Relaxed point defects in La3BiO6 (Ibca)

Each is one defect in a periodic cell, named by the atoms that it adds and removes. Nearby atoms may have rearranged, and its site needn't be the most stable one. Unless it was free, the lattice is the bulk crystal's, which may come from another functional.

La in place of one O atom (Bi8La25O47, charge -4, atomic moments summing to 0.4 μB), loosely relaxed in r2SCAN:
80
Lattice="-11.2838 0 0 0 -11.2958 0 0 0 11.352" pbc="T T T"
La -8.482 -0.253 0.031
La -2.892 -11.012 0.09
La -2.822 -5.394 0.118
La -0.032 -2.846 0.342
O -1.692 -1.413 1.081
O -7.176 -9.795 1.184
O -1.443 -9.499 1.195
O -7.139 -1.758 1.244
O -10.236 -7.277 1.304
O -4.085 -7.113 1.266
O -9.646 -4.316 1.251
O -4.185 -3.828 1.323
O -7.205 -6.967 1.651
O -9.877 -1.386 1.68
O -1.33 -4.44 1.789
O -4.212 -9.821 1.876
Bi -11.133 -11.027 2.432
Bi -5.895 -5.137 2.357
La -8.827 -8.568 2.569
Bi -5.533 -0.262 2.563
La -2.454 -8.336 2.813
La -8.424 -2.862 2.842
La -5.653 -8.269 2.921
Bi -10.909 -5.544 2.866
La -2.79 -2.736 2.896
O -9.769 -10.105 4.069
O -1.291 -6.714 4.068
O -7.06 -4.414 4.121
O -4.2 -1.173 4.147
O -9.567 -7.07 4.327
O -10.07 -4.005 4.347
O -7.343 -1.46 4.433
O -1.643 -9.698 4.536
O -4.206 -7.786 4.528
O -3.909 -4.148 4.518
O -1.427 -1.942 4.588
La -11.22 -8.436 5.4
La -5.64 -2.827 5.435
La -2.9 -5.887 5.627
La -8.477 -11.186 5.698
La -2.691 -0.264 5.664
La -8.433 -5.361 5.758
La -0.034 -2.895 6.059
La -5.583 -8.493 6.386
O -7.361 -3.538 6.784
O -10.16 -9.756 7.01
O -7.273 -7.004 7.028
O -1.733 -4.314 6.984
O -9.66 -1.401 7.002
O -3.913 -10.012 7.077
O -1.103 -7.346 7.112
O -4.392 -1.661 7.116
O -7.1 -10.07 7.253
O -4.056 -6.979 7.371
O -1.358 -1.272 7.443
O -10.004 -4.569 7.468
La -8.639 -8.451 8.382
La -2.677 -8.55 8.528
Bi -0.408 -5.664 8.548
La -2.817 -2.845 8.537
Bi -10.948 -0.089 8.539
Bi -5.269 -0.146 8.538
La -8.488 -2.888 8.585
Bi -5.497 -5.616 8.659
O -10.053 -6.864 9.595
O -1.372 -10.186 9.692
O -7.024 -1.253 9.673
O -4.381 -9.699 9.917
O -4.108 -4.317 9.851
O -9.615 -9.97 9.955
O -7.246 -4.339 10.026
O -1.25 -3.979 10.04
O -10.074 -1.673 10.026
O -4.028 -1.327 10.013
O -7.438 -7.727 10.146
O -1.742 -7.123 10.178
La -11.273 -8.581 10.966
La -5.679 -2.811 11.129
La -5.665 -8.387 11.221
La -8.521 -5.928 11.251

Bi in place of one O atom (Bi9La24O47, charge +1), loosely relaxed in r2SCAN:
80
Lattice="-11.2838 0 0 0 -11.2958 0 0 0 11.352" pbc="T T T"
La -5.617 -8.559 0.297
La -0.042 -2.746 0.29
O -3.917 -7.141 1.091
O -9.692 -4.157 1.135
O -7.372 -9.844 1.242
O -9.901 -7.4 1.235
O -1.189 -9.642 1.35
O -4.173 -3.81 1.273
O -1.69 -1.333 1.294
O -6.933 -1.673 1.383
O -4.271 -10.108 1.683
O -1.323 -4.412 1.746
O -9.96 -1.138 1.688
Bi -7.065 -5.81 2.594
La -2.747 -8.591 2.831
Bi -4.249 -5.653 2.83
Bi -11.024 -5.641 2.837
La -8.579 -2.763 2.798
Bi -0.359 -0.02 2.846
La -8.679 -8.666 2.868
La -2.772 -2.709 2.869
Bi -6.015 -0.022 2.872
O -1.317 -6.844 3.986
O -4.33 -1.168 3.991
O -9.985 -10.153 4.06
O -7.233 -4.311 4.138
O -6.922 -9.667 4.291
O -10.213 -4.077 4.259
O -1.211 -1.626 4.321
O -1.703 -9.924 4.434
O -4.193 -7.456 4.383
O -7.361 -1.372 4.379
O -9.661 -7.169 4.501
O -3.899 -4.108 4.627
La -0.034 -8.515 5.426
La -5.688 -2.804 5.365
La -8.461 -11.012 5.713
La -2.856 -0.274 5.707
La -2.779 -5.961 5.769
La -8.571 -5.459 5.76
La -5.663 -8.447 5.956
La -0.028 -2.818 6.03
O -3.962 -9.865 6.917
O -9.597 -1.414 6.898
O -7.358 -7.079 6.983
O -1.681 -4.253 6.972
O -10.051 -9.66 7.106
O -1.238 -7.296 7.092
O -6.834 -4.062 7.08
O -4.499 -1.627 7.066
O -6.977 -10.11 7.389
O -4.312 -6.841 7.386
O -9.942 -4.434 7.404
O -1.403 -1.226 7.364
Bi -10.963 -11.291 8.525
La -2.871 -8.464 8.518
Bi -5.999 -5.625 8.529
Bi -0.381 -5.638 8.487
La -8.445 -2.788 8.473
La -2.877 -2.799 8.491
Bi -5.332 -0.014 8.515
La -8.425 -8.522 8.561
O -9.997 -6.921 9.497
O -1.383 -10.092 9.615
O -4.325 -4.433 9.609
O -6.982 -1.2 9.631
O -4.435 -9.599 10.007
O -7.367 -4.238 10.025
O -1.277 -3.923 9.974
O -10.015 -1.671 9.96
O -9.637 -9.965 10.07
O -1.684 -7.029 10.073
O -3.971 -1.411 10.122
O -7.033 -7.316 10.207
La -0.003 -8.499 10.973
La -8.722 -5.821 11.12
La -5.675 -2.863 11.07
La -2.837 -11.02 11.333
La -2.756 -5.298 11.252
La -8.451 -0.299 11.335

Bi in place of one O atom (Bi9La24O47, charge +3), loosely relaxed in r2SCAN:
80
Lattice="-11.2838 0 0 0 -11.2958 0 0 0 11.352" pbc="T T T"
La -8.471 -0.321 0.017
La -0.007 -2.8 0.334
La -5.663 -8.44 0.371
O -4.025 -7.015 1.238
O -9.613 -4.22 1.296
O -6.902 -1.801 1.312
O -1.195 -9.624 1.353
O -10.178 -7.192 1.358
O -4.378 -3.939 1.429
O -1.691 -1.367 1.362
O -7.39 -9.975 1.645
O -4.207 -10.036 1.64
O -7.097 -6.885 1.706
O -1.312 -4.481 1.688
O -9.954 -1.177 1.717
Bi -4.892 -0.887 1.988
La -2.793 -8.414 2.815
La -8.769 -8.278 2.761
Bi -5.346 -5.604 2.848
La -8.508 -2.779 2.841
Bi -0.373 -0.011 2.813
Bi -10.973 -5.54 2.866
La -2.623 -3.016 2.982
Bi -6.507 -10.608 3.504
O -1.396 -6.802 3.99
O -7.016 -4.315 3.996
O -4.165 -1.364 3.999
O -9.868 -9.982 4.055
O -4.52 -7.372 4.272
O -10.066 -3.906 4.327
O -1.721 -9.851 4.417
O -4.026 -4.311 4.445
O -1.186 -1.636 4.35
O -7.378 -1.095 4.38
O -9.609 -7.006 4.496
La -0.071 -8.416 5.384
La -5.641 -2.812 5.369
La -2.861 -5.956 5.708
La -8.475 -5.298 5.698
La -2.779 -0.247 5.706
La -8.744 -11.002 5.882
La -5.62 -8.38 6.144
La -0.023 -2.84 6.057
O -3.962 -9.865 6.931
O -1.769 -4.212 6.872
O -7.337 -6.962 6.99
O -4.411 -1.62 7.04
O -9.654 -1.425 7.017
O -1.283 -7.279 7.072
O -6.869 -3.94 7.064
O -7.121 -9.963 7.185
O -10.24 -9.651 7.177
O -4.34 -6.886 7.4
O -9.955 -4.435 7.4
O -1.347 -1.135 7.442
La -8.491 -8.437 8.542
La -2.842 -8.446 8.537
Bi -6.037 -5.648 8.517
Bi -0.352 -5.635 8.531
La -2.823 -2.829 8.495
La -8.491 -2.835 8.557
Bi -11.014 -0.012 8.587
Bi -5.275 -0.042 8.552
O -1.327 -10.04 9.621
O -9.964 -6.808 9.63
O -4.274 -4.43 9.638
O -6.974 -1.22 9.65
O -4.41 -9.634 10.019
O -6.9 -7.325 10.008
O -1.247 -3.94 9.977
O -3.986 -1.31 9.992
O -1.715 -7.024 10.109
O -7.336 -4.289 10.073
O -9.979 -1.692 10.08
O -9.475 -9.811 10.244
La -5.629 -2.911 10.905
La -0.006 -8.433 10.988
La -2.717 -10.964 11.27
La -8.491 -5.893 11.338
La -2.831 -5.344 11.337

Bi in place of one O atom (Bi9La24O47, charge +5), loosely relaxed in r2SCAN:
80
Lattice="-11.2838 0 0 0 -11.2958 0 0 0 11.352" pbc="T T T"
La -2.884 -11.021 0.005
La -5.744 -8.495 0.314
La -0.025 -2.817 0.288
O -7.304 -10.054 1.215
O -1.764 -1.454 1.19
O -1.202 -9.556 1.351
O -7.527 -7.048 1.429
O -4.018 -6.994 1.396
O -9.429 -4.159 1.418
O -4.389 -4.026 1.426
O -7.261 -2.136 1.504
O -10.094 -1.104 1.623
O -4.316 -10.07 1.767
O -1.258 -4.467 1.778
Bi -7.313 -4.274 1.777
Bi -0.44 -11.234 2.842
La -2.772 -8.54 2.838
Bi -11.044 -5.708 2.839
La -2.764 -2.816 2.84
Bi -5.899 -0.021 2.828
La -8.377 -8.668 2.888
Bi -4.965 -5.797 2.953
La -9.124 -2.293 3.32
O -9.921 -10.259 3.934
O -7.47 -4.128 3.871
O -1.282 -6.809 3.973
O -4.276 -1.221 3.982
O -6.7 -9.716 4.174
O -4.272 -7.355 4.335
O -3.991 -4.389 4.343
O -10.474 -4.246 4.271
O -1.139 -1.689 4.293
O -9.526 -7.223 4.385
O -1.699 -9.891 4.451
O -7.369 -1.331 4.476
La -5.703 -2.795 5.301
La -11.263 -8.524 5.381
La -2.751 -5.983 5.74
La -8.575 -5.456 5.676
La -2.829 -0.316 5.698
La -8.448 -10.995 5.757
La -5.606 -8.522 6.009
La -0.114 -2.9 6.105
O -9.612 -1.463 6.816
O -3.956 -9.938 6.946
O -7.317 -7.075 6.89
O -6.915 -4.068 6.906
O -10.054 -9.695 7.046
O -1.743 -4.314 7.022
O -4.468 -1.701 7.026
O -1.217 -7.332 7.078
O -6.961 -10.101 7.351
O -4.306 -6.904 7.352
O -9.954 -4.526 7.383
O -1.38 -1.277 7.392
Bi -5.978 -5.708 8.37
La -8.437 -2.852 8.422
La -8.456 -8.595 8.467
La -2.889 -8.504 8.53
Bi -0.403 -5.699 8.509
La -2.857 -2.842 8.536
Bi -10.952 -0.108 8.47
Bi -5.301 -0.032 8.496
O -1.371 -10.134 9.634
O -10.032 -7.054 9.581
O -6.969 -1.285 9.635
O -4.312 -4.437 9.675
O -6.9 -7.318 9.879
O -10.061 -1.753 9.899
O -4.454 -9.624 10.028
O -7.378 -4.282 10.037
O -1.291 -3.999 10.039
O -9.581 -10.014 10.071
O -1.745 -7.107 10.132
O -3.974 -1.376 10.083
La -0.089 -8.67 10.84
La -8.539 -6.019 10.943
La -5.582 -2.85 10.883
La -2.816 -5.359 11.329
La -8.486 -0.41 11.311

Bi in place of one O atom (Bi9La24O47, charge -1), loosely relaxed in r2SCAN:
80
Lattice="-11.2838 0 0 0 -11.2958 0 0 0 11.352" pbc="T T T"
La -5.629 -8.498 0.346
La -0.025 -2.764 0.281
O -3.78 -7.153 1.036
O -9.908 -7.497 1.148
O -9.722 -4.205 1.097
O -7.352 -9.941 1.23
O -1.149 -9.673 1.309
O -4.163 -3.805 1.254
O -1.707 -1.353 1.284
O -6.912 -1.718 1.364
O -4.198 -10.049 1.625
O -1.323 -4.414 1.738
O -9.953 -1.18 1.685
Bi -7.096 -5.968 2.501
La -8.687 -8.699 2.802
La -2.716 -8.57 2.776
Bi -11.031 -5.667 2.786
Bi -4.389 -5.674 2.808
La -8.52 -2.886 2.822
Bi -0.351 -0.056 2.813
Bi -6.022 -0.032 2.847
La -2.783 -2.747 2.873
O -10 -10.192 4.049
O -1.313 -6.851 3.974
O -4.29 -1.176 3.989
O -10.381 -4.145 4.203
O -6.92 -9.653 4.253
O -1.209 -1.644 4.313
O -7.307 -1.207 4.252
O -1.705 -9.938 4.402
O -4.159 -7.492 4.355
O -9.691 -7.238 4.479
O -3.938 -4.104 4.63
O -7.577 -3.819 4.66
La -0.047 -8.54 5.402
La -5.707 -2.784 5.386
La -8.455 -11.025 5.671
La -2.772 -5.952 5.703
La -8.552 -5.501 5.685
La -2.844 -0.278 5.683
La -5.651 -8.447 5.896
La -0.005 -2.844 6.009
O -3.949 -9.861 6.904
O -1.677 -4.254 6.946
O -9.551 -1.446 6.877
O -7.3 -7.094 6.975
O -10.086 -9.714 7.086
O -1.225 -7.285 7.067
O -4.485 -1.575 7.09
O -6.634 -4.097 7.234
O -6.961 -10.135 7.328
O -4.273 -6.839 7.332
O -1.387 -1.257 7.332
O -9.916 -4.444 7.372
La -8.406 -8.559 8.516
La -2.871 -8.46 8.503
Bi -5.936 -5.68 8.538
Bi -0.363 -5.659 8.467
La -8.401 -2.848 8.453
La -2.873 -2.813 8.479
Bi -10.934 -0.034 8.498
Bi -5.315 0 8.516
O -9.994 -6.972 9.432
O -1.372 -10.118 9.55
O -4.281 -4.443 9.608
O -6.963 -1.237 9.607
O -9.968 -1.741 9.944
O -9.624 -10.03 10.032
O -4.404 -9.558 9.994
O -1.652 -7.014 10.028
O -7.353 -4.283 10.043
O -1.269 -3.915 9.954
O -7.091 -7.475 10.149
O -3.966 -1.409 10.107
La -11.279 -8.543 10.906
La -8.685 -5.891 11.105
La -5.663 -2.902 11.053
La -2.839 -11.003 11.311
La -2.736 -5.298 11.263
La -8.436 -0.362 11.325

Bi in place of one O atom (Bi9La24O47, charge -3), loosely relaxed in r2SCAN:
80
Lattice="-11.2838 0 0 0 -11.2958 0 0 0 11.352" pbc="T T T"
La -8.537 -5.896 0.005
La -2.87 -5.361 0.018
La -8.511 -0.27 0.019
La -0.005 -2.819 0.308
La -5.701 -8.456 0.361
O -7.622 -9.638 0.822
O -9.421 -3.982 0.946
O -9.919 -7.448 1.103
O -4.075 -10.036 1.343
O -3.966 -7.034 1.336
O -7.003 -1.725 1.32
O -1.674 -1.395 1.337
O -1.16 -9.671 1.394
O -4.476 -4.009 1.424
O -1.382 -4.438 1.591
O -7.071 -6.72 1.673
O -9.987 -1.167 1.72
Bi -5.193 -0.609 2.183
La -8.681 -8.321 2.697
La -8.49 -2.831 2.849
Bi -0.358 -0.026 2.834
La -2.933 -8.556 2.901
Bi -5.342 -5.67 2.892
La -2.73 -2.984 2.945
Bi -0.181 -5.315 3.327
Bi -5.974 -9.797 3.79
O -9.874 -10.092 3.989
O -1.418 -7.099 4.002
O -7.001 -4.487 3.982
O -4.253 -1.46 4.003
O -1.277 -1.645 4.343
O -9.889 -3.807 4.448
O -1.727 -9.953 4.462
O -4.382 -7.201 4.514
O -4.007 -4.305 4.478
O -9.532 -7.157 4.635
O -7.535 -1.616 4.669
La -11.262 -8.555 5.354
La -5.715 -2.859 5.378
La -8.462 -11.071 5.682
La -2.734 -5.922 5.662
La -8.5 -5.346 5.683
La -2.928 -0.278 5.668
La -0.085 -2.831 6.002
La -5.512 -8.284 6.337
O -10.006 -9.659 7.05
O -7.332 -6.962 7.044
O -1.72 -4.255 7.027
O -9.647 -1.359 6.979
O -3.896 -9.898 7.067
O -1.119 -7.291 7.097
O -6.969 -3.956 7.085
O -4.475 -1.664 7.056
O -1.465 -1.231 7.344
O -6.991 -10.014 7.406
O -9.994 -4.438 7.429
O -4.156 -6.824 7.498
Bi -10.944 -11.286 8.479
Bi -5.314 -11.254 8.532
La -8.479 -8.477 8.55
Bi -0.349 -5.626 8.523
La -8.519 -2.797 8.519
La -2.861 -2.818 8.502
La -2.757 -8.446 8.577
Bi -6.045 -5.565 8.589
O -1.352 -10.063 9.617
O -9.958 -6.87 9.561
O -4.32 -4.397 9.715
O -7.041 -1.224 9.665
O -4.456 -9.596 9.911
O -10.129 -1.621 9.939
O -9.697 -9.978 9.968
O -6.847 -7.224 9.961
O -7.297 -4.264 10.001
O -1.322 -3.914 10.008
O -3.999 -1.383 10.066
O -1.715 -7.034 10.178
La -0.006 -8.482 11.008
La -5.662 -2.835 11.002
La -2.71 -11.069 11.254

Bi in place of one O atom (Bi9La24O47, charge +2, atomic moments summing to 0.7 μB), loosely relaxed in r2SCAN:
80
Lattice="-11.2838 0 0 0 -11.2958 0 0 0 11.352" pbc="T T T"
La -8.437 -0.295 0.043
La -11.248 -2.802 0.35
La -5.662 -8.431 0.356
O -10.157 -7.209 1.344
O -4.012 -6.986 1.269
O -9.585 -4.225 1.34
O -6.954 -1.856 1.298
O -1.683 -1.391 1.299
O -7.302 -9.834 1.434
O -1.199 -9.602 1.353
O -4.351 -3.938 1.401
O -4.17 -10.033 1.605
O -7.102 -6.85 1.71
O -1.28 -4.491 1.687
O -9.941 -1.146 1.755
Bi -4.979 -0.82 2.012
La -8.743 -8.329 2.717
Bi -0.372 -11.288 2.831
La -2.816 -8.416 2.822
Bi -10.947 -5.554 2.86
Bi -5.34 -5.608 2.853
La -2.634 -2.997 2.937
La -8.483 -2.758 2.888
Bi -6.62 -10.611 3.589
O -9.992 -9.997 4.028
O -1.389 -6.812 3.996
O -7.017 -4.331 4.02
O -4.155 -1.39 3.968
O -4.525 -7.317 4.281
O -10.071 -3.922 4.337
O -1.183 -1.636 4.343
O -1.758 -9.841 4.429
O -3.991 -4.319 4.414
O -9.569 -7.045 4.479
O -7.301 -1.24 4.597
La -0.078 -8.413 5.366
La -5.621 -2.836 5.396
La -2.86 -5.953 5.702
La -8.474 -5.312 5.696
La -2.803 -0.254 5.699
La -8.773 -11.015 5.854
La -5.628 -8.394 6.124
La -0.032 -2.842 6.059
O -3.96 -9.86 6.94
O -1.769 -4.212 6.879
O -7.335 -6.96 7.002
O -9.673 -1.422 7.038
O -7.172 -9.94 7.149
O -1.267 -7.268 7.074
O -6.866 -3.969 7.087
O -4.396 -1.624 7.058
O -10.263 -9.662 7.172
O -4.337 -6.888 7.389
O -9.95 -4.431 7.403
O -1.36 -1.142 7.437
La -8.506 -8.443 8.535
La -2.84 -8.44 8.526
Bi -6.042 -5.649 8.519
Bi -0.347 -5.629 8.536
La -2.817 -2.835 8.503
La -8.48 -2.827 8.562
Bi -11.009 0 8.592
Bi -5.271 -0.045 8.56
O -1.334 -10.026 9.618
O -9.969 -6.807 9.622
O -4.265 -4.427 9.648
O -6.967 -1.206 9.658
O -4.412 -9.637 9.988
O -6.926 -7.327 9.997
O -1.226 -3.925 9.989
O -3.996 -1.301 9.978
O -1.719 -7.015 10.102
O -7.334 -4.289 10.075
O -9.946 -1.694 10.097
O -9.528 -9.842 10.205
La -5.627 -2.909 10.928
La -0.016 -8.423 10.98
La -2.719 -10.972 11.274
La -8.489 -5.893 11.342
La -2.818 -5.339 11.344

Bi in place of one O atom (Bi9La24O47, charge +4, atomic moments summing to 0.8 μB), loosely relaxed in r2SCAN:
80
Lattice="-11.2838 0 0 0 -11.2958 0 0 0 11.352" pbc="T T T"
La -8.521 -5.916 0.008
La -8.46 -0.331 0.012
La -5.661 -8.397 0.381
La -0.011 -2.781 0.356
O -4.024 -6.927 1.224
O -1.329 -9.558 1.342
O -9.601 -4.218 1.3
O -6.821 -1.944 1.297
O -10.131 -7.268 1.366
O -4.225 -3.489 1.428
O -1.751 -1.355 1.447
O -7.331 -10.008 1.617
O -1.281 -4.505 1.675
O -9.949 -1.177 1.721
O -7.077 -6.883 1.796
Bi -4.75 -1.392 1.814
O -4.383 -9.951 1.913
La -8.743 -8.356 2.785
La -2.803 -8.339 2.822
Bi -0.41 0.001 2.816
Bi -5.43 -5.65 2.899
Bi -10.929 -5.581 2.869
La -8.497 -2.762 2.866
La -2.438 -3.148 3.171
Bi -6.156 -10.599 3.303
O -4.159 -1.456 3.889
O -1.413 -6.742 4.038
O -7.04 -4.377 4.026
O -9.875 -9.975 4.094
O -4.694 -7.264 4.229
O -10.106 -3.913 4.301
O -7.252 -1.109 4.336
O -1.753 -9.82 4.418
O -1.135 -1.55 4.365
O -9.616 -7.025 4.475
O -4.029 -4.314 4.482
La -0.063 -8.431 5.401
La -5.664 -2.822 5.377
La -8.505 -5.328 5.703
La -2.794 -0.219 5.692
La -8.662 -11.043 5.796
La -2.868 -5.936 5.766
La -5.639 -8.396 6.139
La -0.008 -2.821 6.065
O -1.81 -4.148 6.812
O -3.952 -9.849 6.945
O -7.357 -6.991 7.01
O -4.453 -1.561 7.038
O -9.645 -1.398 6.986
O -1.258 -7.263 7.116
O -6.888 -3.975 7.069
O -7.102 -9.976 7.163
O -10.208 -9.675 7.166
O -4.358 -6.918 7.399
O -9.978 -4.435 7.368
O -1.357 -1.097 7.404
Bi -6.082 -5.695 8.49
La -8.559 -2.852 8.52
La -2.791 -2.789 8.489
Bi -5.279 -0.023 8.524
Bi -11.02 -11.285 8.571
La -8.509 -8.488 8.553
La -2.841 -8.434 8.568
Bi -0.352 -5.663 8.565
O -9.99 -6.826 9.627
O -4.266 -4.42 9.603
O -7 -1.238 9.584
O -1.349 -10.057 9.661
O -6.949 -7.342 10.033
O -7.416 -4.342 10.017
O -1.258 -3.885 9.987
O -4.002 -1.29 9.99
O -4.364 -9.57 10.101
O -1.703 -6.965 10.122
O -9.978 -1.685 10.084
O -9.497 -9.846 10.267
La -5.712 -2.939 10.682
La -0.029 -8.443 11.008
La -2.786 -10.91 11.323
La -2.816 -5.276 11.326

Bi in place of one O atom (Bi9La24O47, charge -4, atomic moments summing to 0.7 μB), loosely relaxed in r2SCAN:
80
Lattice="-11.2838 0 0 0 -11.2958 0 0 0 11.352" pbc="T T T"
La -8.533 -0.267 0.012
La -2.911 -5.354 0.083
La -5.695 -8.465 0.347
La -0.04 -2.822 0.313
O -7.713 -9.562 0.697
O -9.397 -3.932 0.852
O -9.98 -7.377 1.1
O -4.05 -10.05 1.337
O -4.001 -7.083 1.341
O -4.275 -3.78 1.267
O -7.019 -1.7 1.295
O -1.106 -9.724 1.384
O -1.67 -1.383 1.39
O -7.134 -6.687 1.617
O -1.362 -4.438 1.627
O -9.999 -1.166 1.716
Bi -5.195 -0.596 2.196
La -8.741 -8.259 2.7
La -8.482 -2.824 2.827
Bi -0.381 -0.059 2.835
La -2.901 -8.556 2.895
La -2.786 -3.05 2.97
Bi -5.648 -6.006 3.18
Bi -0.113 -5.313 3.348
Bi -6.052 -9.709 3.702
O -1.338 -7.123 3.946
O -9.872 -10.033 3.992
O -7.054 -4.423 3.974
O -4.261 -1.445 4.023
O -1.3 -1.677 4.374
O -1.718 -9.975 4.477
O -9.851 -3.739 4.477
O -4.118 -7.378 4.619
O -9.626 -7.087 4.619
O -4.02 -4.314 4.628
O -7.495 -1.548 4.577
La -11.267 -8.56 5.378
La -5.728 -2.847 5.375
La -8.45 -11.053 5.651
La -2.667 -5.931 5.658
La -8.497 -5.353 5.705
La -2.918 -0.304 5.677
La -0.078 -2.834 6.016
La -5.494 -8.289 6.315
O -9.943 -9.632 7.034
O -7.337 -6.982 7.045
O -9.635 -1.348 6.964
O -3.89 -9.913 7.077
O -1.097 -7.288 7.142
O -1.665 -4.293 7.09
O -7.021 -3.908 7.056
O -4.503 -1.656 7.071
O -1.491 -1.275 7.35
O -6.956 -10.041 7.357
O -4.15 -6.823 7.514
O -9.988 -4.45 7.46
Bi -10.945 -11.28 8.46
Bi -5.306 -11.267 8.528
Bi -0.349 -5.624 8.549
La -2.88 -2.855 8.501
La -8.519 -2.784 8.527
La -8.427 -8.51 8.554
La -2.774 -8.442 8.606
Bi -6.023 -5.561 8.572
O -9.918 -6.933 9.545
O -1.36 -10.08 9.615
O -4.334 -4.437 9.705
O -7.065 -1.191 9.652
O -9.724 -10.011 9.917
O -4.447 -9.594 9.925
O -6.781 -7.189 9.939
O -10.196 -1.589 9.915
O -7.288 -4.263 9.971
O -1.364 -3.897 10.04
O -3.987 -1.381 10.043
O -1.718 -7.055 10.203
La -11.277 -8.487 10.99
La -5.645 -2.831 11.013
La -2.703 -11.093 11.255
La -8.552 -5.881 11.298

Bi in place of one La atom (Bi9La23O48, charge +2), loosely relaxed in r2SCAN:
80
Lattice="-11.2838 0 0 0 -11.2958 0 0 0 11.352" pbc="T T T"
La -8.431 -6.001 0.017
La -11.276 -2.833 0.311
La -5.651 -8.519 0.393
O -9.581 -4.293 1.246
O -3.991 -7.068 1.25
O -1.648 -1.361 1.28
O -7.55 -9.82 1.409
O -1.256 -9.667 1.38
O -9.827 -7.658 1.42
O -4.389 -3.981 1.379
O -6.798 -1.573 1.438
O -4.337 -10.123 1.697
O -1.316 -4.439 1.744
O -9.93 -1.251 1.687
O -7.103 -7.044 1.952
Bi -8.458 -8.478 2.838
La -2.824 -8.477 2.836
Bi -10.953 -5.59 2.797
La -8.462 -2.826 2.833
La -2.818 -2.823 2.838
Bi -0.364 -0.029 2.756
Bi -5.282 -5.625 2.919
Bi -5.975 -0.055 2.878
O -9.821 -9.91 3.722
O -4.32 -1.215 3.936
O -1.309 -6.829 3.974
O -6.995 -4.398 3.989
O -7.086 -9.312 4.245
O -10.13 -4.082 4.232
O -4.385 -7.277 4.294
O -9.362 -7.142 4.268
O -1.247 -1.667 4.298
O -1.644 -9.877 4.425
O -3.998 -4.289 4.39
O -7.352 -1.363 4.427
La -11.268 -8.422 5.282
La -5.651 -2.809 5.364
La -8.49 -10.947 5.66
La -2.793 -5.942 5.695
La -8.425 -5.378 5.674
La -2.801 -0.28 5.677
La -5.654 -8.413 6.012
La -0.011 -2.842 6.011
O -3.963 -9.889 6.914
O -1.689 -4.255 6.942
O -9.585 -1.387 6.89
O -10.051 -9.617 6.973
O -1.205 -7.315 7.039
O -7.341 -7.024 6.97
O -4.396 -1.651 7.038
O -6.863 -4.006 7.06
O -6.998 -10.081 7.305
O -9.917 -4.452 7.345
O -4.298 -6.855 7.376
O -1.338 -1.222 7.367
La -8.467 -8.474 8.509
La -2.819 -8.474 8.518
Bi -0.336 -5.66 8.534
Bi -5.983 -5.638 8.549
La -8.464 -2.825 8.512
La -2.82 -2.824 8.515
Bi -10.941 -0.017 8.477
Bi -5.303 0.001 8.491
O -1.342 -10.099 9.646
O -9.928 -6.863 9.725
O -4.301 -4.429 9.655
O -7.004 -1.203 9.678
O -4.438 -9.633 9.988
O -1.243 -4.001 9.99
O -10.059 -1.653 9.967
O -9.58 -9.924 10.057
O -6.885 -7.341 10.053
O -1.676 -7.052 10.113
O -7.341 -4.266 10.131
O -3.956 -1.391 10.085
La -11.275 -8.541 11.007
La -5.629 -2.816 11.015
La -2.843 -10.999 11.329
La -2.843 -5.367 11.346
La -8.5 -0.283 11.348

Bi in place of one La atom (Bi9La23O48, charge +1, atomic moments summing to 0.8 μB), loosely relaxed in r2SCAN:
80
Lattice="-11.2838 0 0 0 -11.2958 0 0 0 11.352" pbc="T T T"
La -8.441 -5.991 0.021
La -8.489 -0.291 -0.001
La 0.001 -2.833 0.323
La -5.653 -8.499 0.38
O -9.585 -4.283 1.248
O -7.46 -9.856 1.32
O -3.966 -7.057 1.252
O -1.675 -1.385 1.258
O -1.247 -9.653 1.376
O -9.927 -7.5 1.399
O -4.395 -3.979 1.373
O -6.829 -1.612 1.413
O -4.322 -10.108 1.699
O -1.326 -4.449 1.73
O -9.937 -1.24 1.694
O -7.035 -6.948 1.856
Bi -8.46 -8.475 2.837
La -2.824 -8.477 2.836
Bi -10.94 -5.617 2.815
La -8.462 -2.827 2.831
La -2.817 -2.825 2.838
Bi -0.348 -0.009 2.79
Bi -5.295 -5.641 2.883
Bi -5.989 -0.029 2.859
O -9.888 -10.002 3.818
O -4.313 -1.209 3.947
O -1.322 -6.843 3.975
O -6.991 -4.412 3.98
O -6.987 -9.463 4.268
O -4.394 -7.289 4.298
O -10.098 -4.045 4.256
O -1.241 -1.667 4.302
O -1.671 -9.888 4.423
O -9.456 -7.101 4.356
O -3.97 -4.265 4.414
O -7.348 -1.375 4.423
La -11.267 -8.446 5.296
La -5.645 -2.814 5.353
La -8.48 -10.958 5.654
La -2.803 -5.939 5.689
La -8.439 -5.367 5.676
La -2.812 -0.29 5.674
La -5.649 -8.438 6.012
La -0.004 -2.837 6.013
O -3.956 -9.895 6.923
O -1.691 -4.251 6.936
O -9.583 -1.389 6.903
O -10.046 -9.622 6.999
O -1.212 -7.318 7.044
O -7.334 -7.032 6.957
O -4.398 -1.657 7.043
O -6.859 -3.998 7.063
O -6.994 -10.083 7.341
O -4.291 -6.855 7.38
O -9.921 -4.445 7.359
O -1.341 -1.22 7.373
Bi -5.306 -11.291 8.498
La -8.465 -8.474 8.511
La -2.819 -8.473 8.519
Bi -0.335 -5.665 8.526
Bi -5.984 -5.644 8.539
La -8.461 -2.825 8.512
La -2.821 -2.826 8.516
Bi -10.939 -0.012 8.488
O -1.347 -10.097 9.643
O -4.3 -4.432 9.649
O -9.932 -6.861 9.686
O -7.001 -1.206 9.666
O -4.432 -9.631 9.982
O -6.885 -7.334 10.027
O -1.241 -3.995 9.986
O -10.063 -1.662 9.964
O -9.585 -9.919 10.068
O -1.679 -7.046 10.107
O -7.344 -4.266 10.119
O -3.953 -1.395 10.092
La -11.274 -8.516 11.009
La -5.637 -2.822 11.01
La -2.835 -11.001 11.337
La -2.835 -5.357 11.348
